Relaxed crystal structures

SrGa2As2 (P2/m), relaxed in HSE06:
{"group": "P2/m", "cell": {"a": 9.643, "b": 4.062, "c": 12.581, "beta": 96.02}, "sites": [["Sr", "1a", 0, 0, 0], ["Sr", "1g", 0.5, 0, 0.5], ["Sr", "2n", 0.2009, 0.5, 0.2757], ["Ga", "2m", 0.1083, 0, 0.5635], ["Ga", "2m", 0.3996, 0, 0.0535], ["Ga", "2n", 0.196, 0.5, 0.824], ["Ga", "2n", 0.3938, 0.5, 0.7198], ["As", "2m", 0.0524, 0, 0.7574], ["As", "2m", 0.4494, 0, 0.2539], ["As", "2n", 0.2434, 0.5, 0.0239], ["As", "2n", 0.2597, 0.5, 0.5345]]}

GaAl2As3 (Cc), relaxed in HSE06:
{"group": "Cc", "cell": {"a": 6.959, "b": 12.054, "c": 6.958, "beta": 109.43}, "sites": [["Ga", "4a", 0, 0.0833, 0], ["Al", "4a", 0.0002, 0.25, 0.4999], ["Al", "4a", 0.4995, 0.0833, 0.4998], ["As", "4a", 0.3744, 0.4164, 0.1246], ["As", "4a", 0.3748, 0.2498, 0.6253], ["As", "4a", 0.3754, 0.0834, 0.1252]]}

AsPO5 (P212121), relaxed in HSE06:
{"group": "P2_12_12_1", "cell": {"a": 4.546, "b": 8.244, "c": 8.424}, "sites": [["As", "4a", 0.1246, 0.1501, 0.4018], ["P", "4a", 0.1172, 0.5349, 0.7831], ["O", "4a", 0.0426, 0.5053, 0.9599], ["O", "4a", 0.1015, 0.8142, 0.0456], ["O", "4a", 0.1424, 0.5898, 0.2504], ["O", "4a", 0.1499, 0.0162, 0.8264], ["O", "4a", 0.2101, 0.7127, 0.754]]}

NaGaP (C2/m), relaxed in HSE06:
{"group": "C2/m", "cell": {"a": 9.594, "b": 3.868, "c": 7.07, "beta": 100.06}, "sites": [["Na", "4i", 0.1254, 0, 0.347], ["Ga", "4i", 0.3807, 0, 0.0507], ["P", "4i", 0.1784, 0, 0.7715]]}

NaGaP (C2/m), relaxed in HSE06:
{"group": "C2/m", "cell": {"a": 23.337, "b": 3.921, "c": 11.089, "beta": 131.58}, "sites": [["Na", "4i", 0.5428, 0, 0.2519], ["Na", "4i", 0.2633, 0, 0.4225], ["Na", "4i", 0.9263, 0, 0.4593], ["Ga", "4i", 0.0704, 0, 0.045], ["Ga", "4i", 0.637, 0, 0.8652], ["Ga", "4i", 0.7369, 0, 0.1549], ["P", "4i", 0.0584, 0, 0.8002], ["P", "4i", 0.6488, 0, 0.2108], ["P", "4i", 0.32, 0, 0.2816]]}
